Relaxed structures: C2/m CuAl(001) on R-3m NaInS2(10-14)

4 cells of CuAl(001) on 3 of NaInS2(10-14), with [010] along [20-2-1]; the film is strained by −2.7% and −4.3% in the plane and +3.3% along its normal. The learned potential PET-MAD placed the film on the substrate, for up to three pairs of terminations. DFT then relaxed up to 6 Å on each side of the interface, with the rest of the substrate held and the rest of the film rigid, and the same atoms of each slab alone.

The strained slab of C2/m CuAl(001) alone (60 Al and 60 Cu atoms), relaxed in r2SCAN+rVV10:
120
Lattice="0 7.9018 0 -11.4229 0 0 0 0 30.24" pbc="T T F"
Al -4.357 0.021 7.171
Cu -0.043 0.021 7.186
Al -10.069 1.997 7.171
Cu -5.754 1.997 7.186
Al -4.357 3.972 7.172
Cu -0.043 3.972 7.186
Al -10.069 5.948 7.171
Cu -5.754 5.948 7.186
Al -7.13 0.021 7.264
Al -1.42 1.997 7.264
Al -7.131 3.972 7.264
Al -1.419 5.948 7.264
Cu -9.372 0.021 8.387
Cu -2.13 0.021 8.45
Cu -7.841 1.997 8.449
Cu -3.661 1.997 8.388
Cu -9.372 3.972 8.387
Cu -2.13 3.972 8.449
Cu -7.841 5.948 8.449
Cu -3.66 5.948 8.387
Al -0.108 0.022 9.764
Al -5.819 1.997 9.764
Al -0.108 3.972 9.764
Al -5.819 5.947 9.764
Al -3.906 0.021 10.013
Al -9.617 1.997 10.014
Al -3.905 3.972 10.014
Al -9.617 5.948 10.013
Al -7.704 0.021 10.232
Al -1.992 1.996 10.233
Al -7.704 3.973 10.233
Al -1.992 5.948 10.233
Cu -5.707 0.022 11.529
Cu -11.418 1.997 11.529
Cu -5.707 3.973 11.529
Cu -11.418 5.948 11.529
Cu -9.839 0.021 11.582
Cu -4.128 1.996 11.582
Cu -9.839 3.972 11.582
Cu -4.128 5.947 11.582
Cu -7.753 0.023 12.913
Al -3.448 0.021 12.927
Al -0.638 0.022 12.9
Al -9.159 1.996 12.927
Al -6.349 1.997 12.9
Cu -2.042 1.998 12.913
Cu -7.753 3.974 12.913
Al -3.448 3.972 12.927
Al -0.638 3.973 12.9
Al -9.159 5.947 12.927
Al -6.349 5.948 12.9
Cu -2.042 5.949 12.913
Cu -5.661 0.017 14.236
Cu -11.372 1.992 14.236
Cu -5.661 3.968 14.236
Cu -11.372 5.943 14.236
Cu -9.806 0.029 14.296
Cu -4.095 2.004 14.296
Cu -9.806 3.98 14.296
Cu -4.095 5.955 14.296
Al -7.805 0.011 15.594
Al -2.094 1.987 15.594
Al -7.805 3.962 15.594
Al -2.094 5.938 15.594
Al -0.176 0.02 15.81
Al -5.888 1.996 15.81
Al -0.176 3.971 15.81
Al -5.888 5.947 15.81
Al -3.971 0.034 16.03
Al -9.682 2.009 16.03
Al -3.971 3.984 16.03
Al -9.682 5.96 16.03
Cu -1.967 0.016 17.324
Cu -7.678 1.991 17.324
Cu -1.967 3.966 17.324
Cu -7.678 5.942 17.324
Cu -6.111 0.026 17.387
Cu -0.399 2.002 17.387
Cu -6.111 3.977 17.387
Cu -0.399 5.953 17.387
Al -11.13 0.023 18.716
Al -8.336 0.019 18.684
Cu -4.019 0.022 18.679
Cu -9.73 1.998 18.679
Al -5.419 1.998 18.716
Al -2.624 1.995 18.684
Al -11.13 3.974 18.716
Al -8.336 3.97 18.684
Cu -4.019 3.974 18.679
Cu -9.73 5.949 18.679
Al -5.419 5.949 18.716
Al -2.624 5.946 18.684
Cu -6.089 0.022 20.012
Cu -1.953 0.021 20.015
Cu -7.664 1.997 20.015
Cu -0.377 1.998 20.012
Cu -6.089 3.973 20.012
Cu -1.953 3.972 20.015
Cu -7.664 5.948 20.015
Cu -0.377 5.948 20.012
Al -4.096 0.021 21.385
Al -9.807 1.996 21.385
Al -4.096 3.972 21.385
Al -9.807 5.947 21.385
Al -7.76 0.021 21.669
Al -2.048 1.996 21.669
Al -7.76 3.972 21.669
Al -2.048 5.947 21.669
Al -0.216 0.022 21.752
Al -5.927 1.998 21.752
Al -0.216 3.973 21.752
Al -5.927 5.949 21.752
Cu -9.648 0.022 23.007
Cu -2.334 0.022 23.044
Cu -8.046 1.998 23.044
Cu -3.936 1.997 23.007
Cu -9.648 3.973 23.007
Cu -2.334 3.973 23.044
Cu -8.046 5.949 23.044
Cu -3.936 5.948 23.007
